Relaxed crystal structures

CaGaO2Cl (C2/m), relaxed in r2SCAN:
{"group": "C2/m", "cell": {"a": 9.902, "b": 3.796, "c": 8.75, "beta": 103.2}, "sites": [["Ca", "4i", 0.1079, 0, 0.292], ["Ga", "4i", 0.3619, 0, -0.0002], ["O", "4i", 0.1873, 0, 0.0548], ["O", "4i", 0.4756, 0, 0.842], ["Cl", "4i", 0.1639, 0, 0.6249]]}

KCuO2 (Cmcm), relaxed in r2SCAN:
{"group": "Cmcm", "cell": {"a": 4.421, "b": 11.589, "c": 5.393}, "sites": [["K", "4c", 0, 0.3019, 0.25], ["Cu", "4c", 0, 0.0023, 0.25], ["O", "8f", 0, 0.1052, -0.0044]]}

NaCuO2 (C2/m), relaxed in r2SCAN:
{"group": "C2/m", "cell": {"a": 6.387, "b": 2.729, "c": 6.166, "beta": 122.13}, "sites": [["Cu", "2a", 0, 0, 0], ["Na", "2d", 0, 0.5, 0.5], ["O", "4i", 0.341, 0, 0.773]]}

LiAgO2 (C2/m), relaxed in r2SCAN:
{"group": "C2/m", "cell": {"a": 5.79, "b": 2.941, "c": 5.946, "beta": 121.39}, "sites": [["Ag", "2a", 0, 0, 0], ["Li", "2d", 0, 0.5, 0.5], ["O", "4i", 0.3298, 0, 0.7309]]}

Tl2TeO6 (P-31m), relaxed in r2SCAN:
{"group": "P-31m", "cell": {"a": 5.455, "c": 4.498}, "sites": [["Te", "1a", 0, 0, 0], ["Tl", "2d", "1/3", "2/3", 0.5], ["O", "6k", 0.3012, 0, 0.2321]]}

CsCuO2 (Cmcm), relaxed in r2SCAN:
{"group": "Cmcm", "cell": {"a": 5.323, "b": 12.164, "c": 5.417}, "sites": [["Cs", "4c", 0, 0.3154, 0.25], ["Cu", "4c", 0, 0.0017, 0.25], ["O", "8f", 0, 0.0998, -0.0032]]}
